Relaxed point defects in AgTeO3 (P21/c)

Each is one defect in a periodic cell, named by the atoms that it adds and removes. Nearby atoms may have rearranged, and its site needn't be the most stable one. Unless it was free, the lattice is the bulk crystal's, which may come from another functional.

Ag in place of one Te atom (Ag17O48Te15, charge +1, atomic moments summing to 1.9 μB), loosely relaxed in r2SCAN:
80
Lattice="6.5156 -6.9584 0.0153 6.5156 6.9584 0.0153 -0.2012 0 13.3142" pbc="T T T"
O 4.338 -2.162 0.218
O 10.863 -2.199 0.281
O 4.258 0.591 0.453
O 10.844 0.558 0.509
Ag 6.428 -2.184 1.013
Ag 6.439 4.714 0.991
Te 3.205 -0.937 1.187
Te 9.757 -0.944 1.261
O 8.53 -2.269 1.798
O 8.523 4.683 1.765
O 7.014 -4.463 1.865
Te 2.348 2.363 1.871
Te 8.915 2.394 1.93
O 7.059 2.48 1.917
O 2.107 0.385 2.109
O 8.697 0.391 2.186
Ag 6.163 -6.491 2.421
Ag 6.238 0.432 2.481
O 4.457 -0.996 2.63
O 11.014 -1.039 2.707
O 8.491 -4.589 4.062
O 8.558 2.449 4.066
Ag 6.825 -2.962 4.152
Ag 6.673 3.769 4.183
O 4.388 -3.09 4.563
O 4.279 3.828 4.555
Te 4.117 -1.071 4.759
Te 10.603 -1.134 4.835
O 5.968 -0.965 4.783
O 5.944 5.868 4.94
O 4.468 1.185 4.957
O 11.032 1.192 4.967
Ag 6.674 -5.785 5.426
Te 3.219 2.486 5.5
Te 9.819 2.546 5.479
Ag 6.578 1.196 5.766
O 8.637 -2.939 6.201
O 8.728 4.064 6.22
O 2.08 1.202 6.437
O 8.711 1.314 6.482
O 4.283 -1.258 6.889
O 10.713 -1.35 6.953
O 4.243 -4.014 7.186
O 4.152 2.856 7.18
Ag 6.318 5.87 7.558
Ag 6.292 -1.177 7.815
Te 9.568 -2.605 7.918
Te 3.139 -2.462 7.879
Ag 6.227 -4.051 8.274
O 1.891 -1.099 8.36
O 8.399 -1.211 8.465
Ag 2.235 1.008 8.528
O 6.933 1.074 8.489
Te 8.774 1.12 8.589
O 6.131 -6.202 8.753
O 8.39 -3.894 8.775
O 8.571 3.163 8.817
Ag 6.276 3.308 9.175
O 4.399 -2.384 9.285
O 4.292 4.404 9.339
O 1.849 0.956 10.607
O 8.387 1.054 10.724
Ag 6.366 6.916 10.742
Ag 6.699 -0.433 10.991
O 4.226 -0.372 11.172
O 10.711 -0.388 11.191
Te 4.015 -2.375 11.402
O 5.856 -2.457 11.496
Te 10.488 -2.439 11.473
O 5.823 4.49 11.458
O 4.368 -4.693 11.61
O 4.305 2.287 11.58
Te 3.092 0.915 12.066
Te 9.653 0.944 12.153
Ag 6.417 -4.625 12.443
Ag 6.419 2.284 12.409
O 2.021 -0.582 12.821
O 8.587 -0.573 12.886
O 1.984 2.173 13.076
O 8.538 2.178 13.147

Ag in place of one Te atom (Ag17O48Te15, charge +3), loosely relaxed in r2SCAN:
80
Lattice="6.5156 -6.9584 0.0153 6.5156 6.9584 0.0153 -0.2012 0 13.3142" pbc="T T T"
O 10.877 -2.204 0.332
O 4.332 -2.148 0.278
O 4.238 0.617 0.472
O 10.826 0.564 0.506
Ag 6.431 4.664 1.044
Ag 6.389 -2.238 1.084
Te 3.189 -0.91 1.214
Te 9.74 -0.934 1.267
O 6.99 -4.445 1.841
O 8.503 -2.255 1.798
O 8.501 4.704 1.791
Te 2.325 2.408 1.86
Te 8.898 2.415 1.9
O 7.037 2.502 1.875
O 2.064 0.414 2.103
O 8.634 0.412 2.14
Ag 6.253 -6.618 2.261
Ag 6.26 0.387 2.332
O 10.978 -0.983 2.732
O 4.436 -0.932 2.676
O 8.521 -4.545 4.037
O 8.582 2.493 4.04
Ag 6.808 -3.033 4.345
Ag 6.738 3.806 4.31
O 4.434 -3.073 4.596
O 4.338 3.841 4.578
Te 10.628 -1.115 4.846
Te 4.144 -1.043 4.792
O 5.996 -0.96 4.842
O 4.495 1.187 4.957
O 11.052 1.201 4.978
O 5.964 5.896 4.962
Ag 6.665 -5.789 5.494
Te 3.246 2.501 5.481
Te 9.837 2.557 5.468
Ag 6.601 1.203 5.714
O 8.659 -2.922 6.185
O 8.763 4.075 6.222
O 2.093 1.209 6.405
O 8.705 1.327 6.45
O 4.321 -1.269 6.962
O 10.726 -1.348 7.012
O 4.24 -4.033 7.231
O 4.142 2.842 7.195
Ag 6.286 5.89 7.659
Ag 6.316 -1.215 7.814
Te 9.561 -2.618 7.922
Te 3.13 -2.471 7.911
Ag 6.241 -4.039 8.121
O 1.871 -1.099 8.346
O 6.914 1.023 8.435
O 8.368 -1.239 8.473
Ag 2.244 0.998 8.498
Te 8.759 1.114 8.563
O 6.149 -6.085 8.685
O 8.324 -3.912 8.731
O 8.513 3.142 8.798
Ag 6.22 3.259 9.005
O 4.353 -2.417 9.35
O 4.265 4.333 9.373
O 1.864 0.918 10.575
Ag 6.344 -6.88 10.681
O 8.377 1 10.697
Ag 6.758 -0.527 11.035
O 4.25 -0.375 11.207
O 10.755 -0.381 11.168
Te 3.995 -2.364 11.438
O 5.85 -2.46 11.547
Te 10.529 -2.453 11.497
O 5.857 4.472 11.5
O 4.361 -4.683 11.612
O 4.313 2.281 11.57
Te 3.085 0.914 12.069
Te 9.653 0.935 12.134
Ag 6.419 2.257 12.348
Ag 6.4 -4.612 12.406
O 2.023 -0.582 12.829
O 8.606 -0.595 12.86
O 1.956 2.184 13.034
O 8.507 2.167 13.101

Ag in place of one Te atom (Ag17O48Te15, charge -1), loosely relaxed in r2SCAN:
80
Lattice="6.5156 -6.9584 0.0153 6.5156 6.9584 0.0153 -0.2012 0 13.3142" pbc="T T T"
O 4.302 -2.209 0.227
O 10.814 -2.226 0.238
O 4.303 0.547 0.477
O 10.805 0.555 0.457
Ag 6.402 4.697 0.944
Ag 6.404 -2.291 0.967
Te 9.748 -0.977 1.211
Te 3.204 -0.946 1.221
O 8.493 -2.286 1.773
O 8.502 4.676 1.771
O 7.009 -4.513 1.869
Te 2.342 2.402 1.91
Te 8.881 2.352 1.893
O 7.028 2.453 1.871
O 8.66 0.367 2.14
O 2.16 0.377 2.173
Ag 6.264 -6.597 2.548
Ag 6.269 0.353 2.492
O 4.472 -1.059 2.647
O 10.986 -1.039 2.631
O 8.508 2.458 4.022
O 8.483 -4.527 4.056
Ag 6.696 3.892 4.091
Ag 6.881 -2.978 4.493
O 4.333 -3.09 4.551
O 4.336 3.863 4.553
Te 4.069 -1.1 4.783
O 5.945 5.966 4.786
Te 10.592 -1.101 4.876
O 5.924 -0.983 4.856
O 4.4 1.197 4.898
O 10.957 1.222 4.931
Te 9.739 2.547 5.473
Te 3.223 2.565 5.494
Ag 6.528 -5.71 5.677
Ag 6.475 1.318 5.714
O 8.618 -2.873 6.075
O 8.638 4.064 6.168
O 8.594 1.291 6.422
O 2.071 1.311 6.463
O 4.194 -1.302 6.905
O 10.845 -1.177 6.859
O 4.16 -4.052 7.14
O 4.195 2.823 7.136
Ag 6.347 5.851 7.545
Ag 6.234 -1.096 7.696
Te 3.044 -2.563 7.87
Ag 9.608 -2.498 7.857
O 8.256 -1.026 8.346
O 1.856 -1.21 8.395
Te 8.729 0.98 8.526
O 6.858 1.079 8.49
O 6.868 -5.933 8.562
Te 2.211 1.217 8.556
O 8.362 -3.833 8.813
O 8.483 3.093 8.784
Ag 6.153 3.186 8.967
Ag 6.241 -3.615 9.151
O 4.3 -2.495 9.312
O 4.465 4.511 9.367
O 8.342 0.991 10.69
O 1.835 1.059 10.733
Ag 6.603 6.531 10.78
Ag 6.561 -0.405 10.895
O 10.681 -0.392 11.147
O 4.152 -0.423 11.184
Te 10.514 -2.414 11.326
Te 3.925 -2.43 11.436
O 5.782 -2.509 11.457
O 5.849 4.487 11.526
O 4.301 -4.701 11.568
O 4.341 2.232 11.557
Te 3.108 0.926 12.126
Te 9.611 0.9 12.114
Ag 6.409 -4.743 12.391
Ag 6.413 2.24 12.375
O 2.021 -0.579 12.871
O 8.533 -0.595 12.865
O 2.016 2.176 13.13
O 8.509 2.163 13.104

Ag in place of one Te atom (Ag17O48Te15, charge -3), loosely relaxed in r2SCAN:
80
Lattice="6.5156 -6.9584 0.0153 6.5156 6.9584 0.0153 -0.2012 0 13.3142" pbc="T T T"
O 4.221 -2.206 0.193
O 10.696 -2.278 0.275
O 4.215 0.542 0.507
O 10.768 0.501 0.475
Ag 6.359 4.598 0.788
Ag 6.306 -2.307 1.01
Te 3.126 -0.961 1.193
Te 9.66 -1.01 1.247
O 8.422 4.641 1.69
O 6.9 -4.586 1.772
O 8.392 -2.292 1.824
Te 8.877 2.346 1.882
Te 2.219 2.397 1.979
O 7.022 2.458 1.967
O 2.047 0.33 2.159
O 8.637 0.371 2.172
Ag 12.769 0.176 2.466
O 4.359 -1.18 2.621
O 10.906 -1.066 2.653
Ag 6.35 0.889 3.411
O 8.297 -4.427 4.019
Ag 6.669 3.831 4.03
O 8.605 2.531 4.056
O 4.026 1.088 4.294
O 4.272 3.802 4.373
Te 3.968 -1.05 4.646
O 4.432 -3.087 4.659
O 5.947 5.898 4.704
O 5.814 -0.806 4.784
Te 10.597 -1.21 4.877
O 10.982 1.2 5.01
Ag 6.701 -2.92 5.318
Te 3.201 2.447 5.339
Te 9.793 2.553 5.538
Ag 6.527 -5.754 5.667
O 8.774 -2.956 6.11
Ag 6.491 1.928 6.221
O 8.694 4.052 6.284
O 2.051 1.257 6.389
O 8.649 1.32 6.467
O 4.442 2.365 6.725
O 10.979 -1.403 6.816
O 4.206 -1.212 6.845
O 4.247 -3.995 7.224
Ag 6.501 5.762 7.356
Ag 6.272 -0.809 7.462
Ag 9.753 -2.616 7.886
Te 3.177 -2.436 7.917
Ag 6.278 -3.668 8.274
O 1.937 -1.086 8.361
O 6.914 -5.969 8.532
O 8.201 -0.816 8.556
Te 2.26 1.19 8.561
O 6.874 1.463 8.566
Te 8.676 1.05 8.71
O 8.444 -3.853 8.828
O 8.714 3.332 9.023
O 4.503 -2.255 9.292
Ag 6.569 3.738 9.352
O 4.504 4.38 9.449
Ag 7.093 -1.583 10.231
Ag 6.376 6.655 10.539
O 1.864 0.977 10.664
O 8.269 1.051 10.778
O 10.57 -0.431 11.129
O 4.195 -0.375 11.242
Te 10.44 -2.486 11.344
Te 4.012 -2.345 11.392
O 4.289 -4.759 11.613
O 5.839 -2.539 11.635
O 4.29 2.258 11.586
O 5.778 4.533 11.644
Ag 6.479 2.156 12.014
Te 3.063 0.926 12.133
Te 9.577 0.881 12.144
Ag 6.299 -4.884 12.55
O 1.962 -0.586 12.834
O 8.476 -0.599 12.897
O 1.955 2.164 13.084
O 8.472 2.144 13.151

Ag in place of one Te atom (Ag17O48Te15, charge -5), loosely relaxed in r2SCAN:
80
Lattice="6.5156 -6.9584 0.0153 6.5156 6.9584 0.0153 -0.2012 0 13.3142" pbc="T T T"
O 4.302 -2.256 0.163
O 10.644 -2.226 0.266
O 4.314 0.701 0.407
O 10.771 0.549 0.455
Ag 6.405 -2.154 0.874
Ag 6.213 4.556 0.893
Te 3.154 -0.981 1.25
Te 9.644 -0.936 1.258
O 8.296 4.514 1.502
O 6.833 -4.399 1.715
O 8.39 -2.173 1.868
Te 8.849 2.506 1.864
Te 8.655 -4.565 1.98
O 6.989 2.419 1.983
O 1.825 0.48 2.139
O 8.689 0.455 2.169
Ag 12.689 0.246 2.372
Ag 6.254 0.427 2.447
O 10.919 -1.023 2.642
O 5.016 -1.241 2.923
O 8.32 -4.418 4.02
O 8.628 2.612 4.061
Ag 6.608 3.724 4.095
O 4.15 1.141 4.264
O 4.283 3.829 4.388
O 4.532 -3.127 4.735
Te 4.287 -1.011 4.669
O 5.938 5.885 4.722
Te 10.593 -1.17 4.879
O 10.969 1.175 4.992
O 6.027 -0.726 5.282
Te 3.246 2.432 5.325
Ag 6.721 -3.05 5.379
Ag 6.576 -5.885 5.612
Te 9.814 2.566 5.555
Ag 6.445 1.569 5.999
O 8.779 -3.007 6.133
O 2.105 1.216 6.347
O 8.688 4.039 6.275
O 8.671 1.27 6.448
O 4.479 2.382 6.726
O 10.924 -1.333 6.83
O 4.179 -1.253 7.051
O 4.215 -4.066 7.247
Ag 6.411 5.762 7.546
Ag 6.271 -1.066 7.699
Ag 9.738 -2.611 7.886
Te 3.117 -2.513 7.952
O 6.915 -5.932 8.5
O 1.879 -1.159 8.468
Te 2.262 1.135 8.535
O 6.869 1.284 8.505
O 8.247 -0.873 8.634
Te 8.718 0.991 8.601
O 8.511 -3.905 8.87
O 8.582 3.22 8.943
Ag 6.189 3.273 9.032
Ag 6.311 -3.642 9.08
O 4.408 -2.462 9.375
O 4.513 4.554 9.424
Ag 6.762 -0.833 10.534
O 1.895 0.909 10.636
O 8.272 1.049 10.75
Ag 6.544 6.574 10.806
O 4.232 -0.398 11.214
O 10.602 -0.374 11.153
Te 10.441 -2.422 11.318
O 4.269 2.296 11.399
O 5.811 -2.571 11.531
Te 3.952 -2.385 11.462
O 4.266 -4.717 11.581
O 5.764 4.551 11.661
Ag 6.461 2.233 11.957
Te 9.561 0.92 12.141
Te 3.117 0.951 12.117
Ag 6.319 -4.821 12.472
O 2.046 -0.571 12.852
O 8.453 -0.541 12.894
O 1.947 2.187 12.998
O 8.456 2.2 13.112

Ag in place of one Te atom (Ag17O48Te15, charge +2, atomic moments summing to 0.9 μB), loosely relaxed in r2SCAN:
80
Lattice="6.5156 -6.9584 0.0153 6.5156 6.9584 0.0153 -0.2012 0 13.3142" pbc="T T T"
O 4.35 -2.159 0.242
O 10.884 -2.196 0.307
O 4.251 0.599 0.461
O 10.834 0.565 0.509
Ag 6.442 4.722 1.021
Ag 6.42 -2.173 1.054
Te 3.199 -0.928 1.192
Te 9.754 -0.937 1.266
O 8.52 -2.261 1.796
O 8.511 4.688 1.762
O 7 -4.454 1.854
Te 2.336 2.361 1.862
Te 8.906 2.391 1.919
O 7.042 2.49 1.898
O 2.084 0.386 2.102
O 8.673 0.398 2.174
Ag 6.125 -6.457 2.421
Ag 6.187 0.485 2.477
O 4.448 -0.977 2.645
O 11.004 -1.017 2.718
O 8.566 2.476 4.045
O 8.494 -4.586 4.057
Ag 6.846 -2.949 4.179
Ag 6.689 3.785 4.221
O 4.413 -3.084 4.573
O 4.288 3.83 4.561
Te 4.128 -1.071 4.776
O 5.981 -0.956 4.787
Te 10.6 -1.134 4.855
O 4.473 1.186 4.947
O 11.033 1.194 4.96
O 5.941 5.873 4.954
Ag 6.684 -5.793 5.408
Te 3.223 2.488 5.498
Te 9.823 2.551 5.469
Ag 6.576 1.205 5.749
O 8.638 -2.942 6.199
O 8.748 4.076 6.215
O 2.086 1.194 6.431
O 8.699 1.324 6.46
O 4.308 -1.265 6.912
O 10.706 -1.351 6.973
O 4.237 -4.022 7.194
O 4.152 2.851 7.184
Ag 6.318 5.871 7.563
Ag 6.305 -1.188 7.805
Te 9.563 -2.616 7.923
Te 3.143 -2.466 7.892
Ag 6.234 -4.064 8.208
O 1.899 -1.095 8.357
O 8.384 -1.231 8.472
Ag 2.242 1 8.517
O 6.922 1.065 8.468
Te 8.762 1.123 8.57
O 6.13 -6.197 8.743
O 8.376 -3.914 8.762
O 8.555 3.159 8.812
Ag 6.273 3.309 9.173
O 4.395 -2.401 9.311
O 4.28 4.388 9.357
O 1.864 0.935 10.596
O 8.388 1.027 10.71
Ag 6.372 6.926 10.734
Ag 6.73 -0.476 11
O 4.25 -0.38 11.188
O 10.731 -0.39 11.198
Te 4.021 -2.376 11.412
O 5.87 -2.46 11.522
Te 10.501 -2.446 11.481
O 5.836 4.477 11.472
O 4.363 -4.688 11.606
O 4.307 2.282 11.575
Te 3.096 0.91 12.061
Te 9.653 0.938 12.143
Ag 6.413 -4.617 12.405
Ag 6.418 2.263 12.386
O 2.031 -0.593 12.816
O 8.595 -0.586 12.879
O 1.971 2.165 13.062
O 8.525 2.167 13.13

Ag in place of one Te atom (Ag17O48Te15, charge -2, atomic moments summing to 1 μB), loosely relaxed in r2SCAN:
80
Lattice="6.5156 -6.9584 0.0153 6.5156 6.9584 0.0153 -0.2012 0 13.3142" pbc="T T T"
O 4.228 -2.203 0.21
O 10.716 -2.268 0.251
O 4.222 0.545 0.511
O 10.769 0.509 0.454
Ag 6.378 4.605 0.765
Ag 6.32 -2.292 1.006
Te 3.132 -0.955 1.205
Te 9.672 -1.001 1.226
O 8.427 4.644 1.697
O 6.91 -4.577 1.777
O 8.411 -2.291 1.804
Te 8.878 2.346 1.863
Te 2.23 2.408 1.959
O 7.023 2.453 1.97
O 2.062 0.338 2.174
O 8.64 0.37 2.158
Ag 12.789 0.163 2.44
O 4.369 -1.159 2.639
O 10.918 -1.058 2.638
Ag 6.395 0.865 3.423
O 8.311 -4.425 4.025
O 8.604 2.543 4.048
Ag 6.671 3.848 4.01
O 4.094 1.116 4.37
O 4.276 3.823 4.382
O 4.439 -3.072 4.669
Te 3.983 -1.03 4.655
O 5.95 5.913 4.711
O 5.833 -0.801 4.814
Te 10.6 -1.184 4.867
O 10.979 1.208 5.036
Ag 6.706 -2.94 5.257
Te 3.202 2.477 5.346
Te 9.786 2.569 5.53
Ag 6.554 -5.767 5.649
O 8.751 -2.934 6.107
Ag 6.467 1.938 6.253
O 8.688 4.067 6.277
O 2.086 1.27 6.399
O 8.612 1.345 6.459
O 10.963 -1.367 6.821
O 4.454 2.486 6.759
O 4.199 -1.21 6.875
O 4.225 -4.003 7.233
Ag 6.476 5.772 7.396
Ag 6.245 -0.855 7.507
Ag 9.745 -2.602 7.883
Te 3.155 -2.45 7.922
Ag 6.271 -3.716 8.212
O 1.916 -1.114 8.4
O 6.916 -5.98 8.525
O 8.192 -0.854 8.503
O 6.863 1.383 8.528
Te 2.26 1.185 8.58
Te 8.7 1.038 8.69
O 8.426 -3.851 8.807
O 8.661 3.272 8.985
O 4.467 -2.3 9.304
Ag 6.54 3.663 9.345
O 4.512 4.358 9.437
Ag 7.094 -1.625 10.214
Ag 6.372 6.707 10.614
O 1.863 0.99 10.668
O 8.265 1.036 10.738
O 10.57 -0.436 11.106
O 4.185 -0.378 11.239
Te 10.448 -2.491 11.348
Te 4 -2.348 11.414
O 5.829 -2.54 11.637
O 10.792 2.198 11.608
O 4.297 2.257 11.593
O 5.793 4.525 11.613
Te 3.066 0.924 12.141
Te 9.571 0.873 12.122
Ag 6.451 2.135 12.114
Ag 6.284 -4.871 12.571
O 1.963 -0.581 12.845
O 8.477 -0.604 12.875
O 8.459 2.136 13.13
O 1.957 2.17 13.088

Ag in place of one Te atom (Ag17O48Te15, charge -4, atomic moments summing to 1 μB), loosely relaxed in r2SCAN:
80
Lattice="6.5156 -6.9584 0.0153 6.5156 6.9584 0.0153 -0.2012 0 13.3142" pbc="T T T"
O 4.221 -2.219 0.205
O 10.644 -2.317 0.322
O 4.224 0.533 0.509
O 10.756 0.488 0.469
Ag 6.325 4.615 0.878
Ag 6.302 -2.311 1.002
Te 3.13 -0.963 1.201
Te 9.636 -1.021 1.252
O 6.9 -4.596 1.742
O 8.433 4.642 1.719
O 8.353 -2.281 1.855
Te 8.871 2.343 1.873
Te 2.218 2.397 1.985
O 7.016 2.462 1.95
O 2.054 0.331 2.159
O 8.612 0.377 2.162
Ag 12.749 0.215 2.483
O 4.361 -1.157 2.633
O 10.888 -1.05 2.636
Ag 6.332 0.929 3.431
O 8.292 -4.469 3.98
O 8.585 2.543 4.048
Ag 6.68 3.864 4.036
O 4.022 1.107 4.32
O 4.279 3.811 4.373
O 4.406 -3.059 4.643
O 5.951 5.929 4.626
Te 3.95 -1.012 4.657
O 5.797 -0.78 4.797
Te 10.599 -1.187 4.879
O 10.978 1.235 4.961
Ag 6.667 -2.937 5.272
Te 3.178 2.487 5.351
Te 9.787 2.567 5.522
Ag 6.513 -5.775 5.681
O 8.733 -2.938 6.032
Ag 6.481 1.977 6.239
O 8.693 4.049 6.291
O 2.039 1.279 6.392
O 8.651 1.327 6.452
O 4.424 2.403 6.736
O 10.989 -1.275 6.767
O 4.199 -1.21 6.848
O 4.255 -3.991 7.204
Ag 6.514 5.722 7.348
Ag 6.284 -0.812 7.418
Ag 9.753 -2.559 7.919
Te 3.187 -2.444 7.926
Ag 6.293 -3.678 8.177
O 1.94 -1.126 8.387
O 6.892 -6.018 8.545
O 8.187 -0.829 8.544
Te 2.227 1.223 8.582
O 6.896 1.451 8.551
Te 8.695 1.027 8.694
O 8.39 -3.875 8.889
O 8.76 3.289 9.026
O 4.517 -2.264 9.298
Ag 6.625 3.713 9.36
O 4.592 4.359 9.528
Ag 7.096 -1.625 10.217
Ag 6.413 6.541 10.503
O 1.863 0.94 10.677
O 8.283 1.045 10.765
O 10.578 -0.435 11.13
O 4.207 -0.393 11.253
Te 10.488 -2.506 11.355
Te 4.017 -2.36 11.393
O 4.295 -4.761 11.615
O 5.843 -2.551 11.646
O 4.31 2.233 11.585
O 5.803 4.548 11.78
Ag 6.512 2.192 11.981
Te 3.072 0.914 12.133
Te 9.585 0.869 12.137
Ag 6.318 -4.912 12.515
O 1.972 -0.6 12.844
O 8.463 -0.596 12.897
O 8.484 2.144 13.144
O 1.962 2.15 13.069

Ag in place of one Te atom (Ag17O48Te15, charge -6, atomic moments summing to 1 μB), loosely relaxed in r2SCAN:
80
Lattice="6.5156 -6.9584 0.0153 6.5156 6.9584 0.0153 -0.2012 0 13.3142" pbc="T T T"
O 4.261 -2.248 0.195
O 10.58 -2.241 0.302
O 4.296 0.745 0.423
O 10.758 0.55 0.459
Ag 6.366 -2.13 0.917
Ag 6.188 4.632 0.957
Te 3.129 -0.94 1.287
Te 9.609 -0.922 1.262
O 8.289 4.566 1.553
O 6.808 -4.387 1.71
O 8.345 -2.131 1.908
Te 8.846 2.518 1.854
Te 8.63 -4.541 1.988
O 6.986 2.46 1.981
O 1.794 0.494 2.1
O 8.666 0.493 2.16
Ag 12.645 0.307 2.383
Ag 6.194 0.505 2.458
O 10.888 -0.992 2.628
O 5.061 -1.22 2.986
O 8.304 -4.456 3.994
Ag 6.63 3.798 4.038
O 8.637 2.636 4.065
O 4.133 1.157 4.252
O 4.278 3.842 4.371
O 5.944 5.905 4.638
Te 4.29 -0.977 4.701
O 4.54 -3.098 4.785
Te 10.597 -1.152 4.886
O 10.988 1.205 4.952
Te 3.23 2.46 5.323
O 6.005 -0.664 5.356
Ag 6.668 -3.083 5.544
Ag 6.584 -5.932 5.641
Te 9.822 2.562 5.554
Ag 6.485 1.657 5.95
O 8.769 -2.994 6.066
O 8.693 4.013 6.323
O 2.115 1.23 6.361
O 8.696 1.267 6.441
O 4.499 2.395 6.698
O 10.964 -1.227 6.785
O 4.146 -1.264 7.094
O 4.225 -4.083 7.267
Ag 6.448 5.653 7.516
Ag 6.285 -1.023 7.689
Ag 9.752 -2.57 7.915
Te 3.119 -2.538 8.005
O 6.91 -6.022 8.495
O 6.887 1.241 8.456
O 1.855 -1.252 8.562
Te 2.256 1.138 8.568
Ag 6.222 -3.762 8.688
O 8.28 -0.878 8.712
Te 8.738 1.016 8.658
O 8.485 -3.962 8.912
Ag 5.977 3.097 8.861
O 8.61 3.144 8.971
O 4.435 -2.49 9.405
O 4.622 4.593 9.513
Ag 7.112 -1.542 10.365
O 1.885 0.874 10.652
Ag 6.494 6.527 10.661
O 8.279 1.082 10.751
O 4.239 -0.382 11.245
O 10.578 -0.37 11.169
Te 10.47 -2.439 11.344
O 4.262 2.311 11.387
Te 3.973 -2.346 11.498
O 4.275 -4.715 11.594
Ag 6.625 2.455 11.597
O 5.825 -2.547 11.672
O 5.773 4.585 11.812
Te 3.119 0.969 12.12
Te 9.559 0.933 12.151
Ag 6.327 -4.884 12.427
O 2.051 -0.552 12.877
O 8.424 -0.512 12.899
O 1.933 2.206 12.979
O 8.472 2.227 13.121

Ag in place of one O atom (Ag17O47Te16, charge +1), loosely relaxed in r2SCAN:
80
Lattice="6.5156 -6.9584 0.0153 6.5156 6.9584 0.0153 -0.2012 0 13.3142" pbc="T T T"
O 10.801 -2.258 0.244
O 4.172 -2.042 0.263
O 10.869 0.56 0.462
O 4.214 0.711 0.479
Ag 6.346 4.429 0.941
Te 9.788 -0.923 1.205
Te 3.024 -0.882 1.297
Ag 6.504 -6.747 1.418
Ag 5.969 -2.633 1.637
Te 8.961 -4.265 1.679
O 8.543 -2.367 1.746
O 8.412 4.438 1.66
O 7.126 -4.584 1.752
O 7.004 2.303 1.881
Te 8.864 2.402 1.881
O 8.684 0.264 2.17
Ag 6.22 0.312 2.444
O 11.07 -1.051 2.598
O 4.52 -1.126 2.684
O 8.513 -4.625 4.026
O 8.498 2.447 4.039
Ag 6.49 3.552 4.067
Ag 0.693 0.558 4.22
O 4.233 3.861 4.433
Ag 6.743 -3.196 4.492
O 4.334 -3.124 4.541
Te 10.645 -1.042 4.713
Te 4.132 -1.119 4.756
O 5.994 5.859 4.781
O 5.98 -1.052 4.894
O 4.481 1.2 4.901
O 11.002 1.208 5.004
Te 3.249 2.514 5.452
Te 9.72 2.54 5.478
Ag 6.554 1.174 5.743
O 8.672 -2.92 6.165
O 8.673 4.05 6.231
O 2.16 1.288 6.484
O 8.645 1.278 6.471
Ag 6.132 -5.378 6.599
O 10.786 -1.275 6.824
O 4.235 -1.305 6.905
O 4.2 -4.064 7.141
O 4.258 2.944 7.088
Ag 6.333 -1.178 7.609
Ag 6.389 5.676 7.554
Te 9.676 -2.513 7.816
Te 3.138 -2.532 7.9
O 1.916 -1.193 8.433
O 8.457 -1.192 8.371
O 6.951 0.995 8.535
O 6.98 -5.917 8.594
Te 2.324 1.091 8.578
Te 8.806 1.098 8.575
O 8.629 -3.834 8.785
O 8.564 3.093 8.822
Ag 6.164 3.072 9.132
O 4.416 4.558 9.243
O 4.365 -2.461 9.348
Ag 6.46 -3.467 9.4
O 8.385 1.015 10.697
O 1.895 1.195 10.68
Ag 6.603 -0.444 10.773
Ag 6.636 6.638 10.892
O 4.159 -0.356 11.164
O 10.739 -0.368 11.166
Te 10.518 -2.392 11.346
Te 3.917 -2.33 11.481
O 4.371 2.309 11.495
O 5.847 4.51 11.453
O 4.331 -4.661 11.592
O 5.771 -2.428 11.561
Te 9.659 0.933 12.101
Te 3.142 0.999 12.102
Ag 6.48 2.228 12.221
Ag 6.435 -4.651 12.324
O 1.921 -0.38 12.781
O 8.605 -0.594 12.859
O 8.59 -4.5 13.028
O 8.529 2.145 13.111

Ag in place of one O atom (Ag17O47Te16, charge +3), loosely relaxed in r2SCAN:
80
Lattice="6.5156 -6.9584 0.0153 6.5156 6.9584 0.0153 -0.2012 0 13.3142" pbc="T T T"
O 4.298 -2.204 0.261
O 10.804 -2.211 0.259
O 4.246 0.549 0.491
O 10.774 0.552 0.525
Ag 6.408 -2.226 0.974
Ag 6.397 4.687 0.967
Te 9.684 -0.964 1.249
Te 3.174 -0.96 1.252
O 8.481 -2.298 1.805
O 8.479 4.659 1.788
O 7.001 -4.493 1.874
Te 2.341 2.363 1.906
Te 8.872 2.351 1.923
O 7.009 2.465 1.913
O 2.096 0.368 2.163
O 8.619 0.362 2.183
Ag 6.187 -6.583 2.33
Ag 6.176 0.416 2.444
O 10.964 -1.055 2.675
O 4.443 -1.04 2.677
Ag 6.65 3.874 3.948
O 8.45 -4.538 4.072
Ag 6.749 -2.963 4.058
O 8.496 2.406 4.072
O 4.281 3.838 4.53
O 4.313 -3.125 4.568
Te 4.037 -1.125 4.791
Te 10.604 -1.106 4.768
O 5.949 5.897 4.829
O 5.9 -1.024 4.866
O 4.403 1.165 4.947
O 10.997 1.166 4.934
Ag 6.652 -5.757 5.314
Ag 6.615 1.252 5.411
Te 3.22 2.523 5.472
Te 9.76 2.496 5.482
O 8.65 -2.926 6.235
O 8.702 3.999 6.26
O 2.034 1.26 6.442
O 8.654 1.253 6.474
O 4.21 -1.32 6.912
O 10.791 -1.322 6.912
O 4.237 -4.128 7.18
O 4.146 2.855 7.178
Ag 6.397 -1.052 7.322
Ag 6.382 5.548 7.479
Te 3.133 -2.56 7.911
Te 9.65 -2.544 7.887
Ag 5.838 -5.419 8.066
O 1.845 -1.202 8.375
O 8.408 -1.216 8.406
O 6.905 0.987 8.557
Te 1.955 1.065 8.554
Te 8.754 1.077 8.596
O 8.545 3.092 8.846
O 8.494 -3.858 8.861
Ag 6.098 3.006 9.24
O 4.347 4.475 9.323
Ag 6.562 -2.995 9.398
O 4.365 -2.484 9.353
O 1.762 0.948 10.671
O 8.372 0.987 10.711
Ag 6.429 -0.188 10.889
O 4.129 -0.41 11.187
O 10.719 -0.401 11.239
Ag 6.688 6.43 11.199
O 5.793 -2.46 11.546
Te 3.932 -2.439 11.504
Te 10.435 -2.387 11.478
O 5.78 4.433 11.506
O 4.317 -4.699 11.633
O 4.28 2.254 11.578
Te 3.081 0.915 12.127
Te 9.606 0.91 12.156
Ag 6.358 2.255 12.458
Ag 6.323 -4.758 12.583
O 2.006 -0.599 12.866
O 8.527 -0.603 12.88
O 1.951 2.15 13.104
O 8.474 2.152 13.141
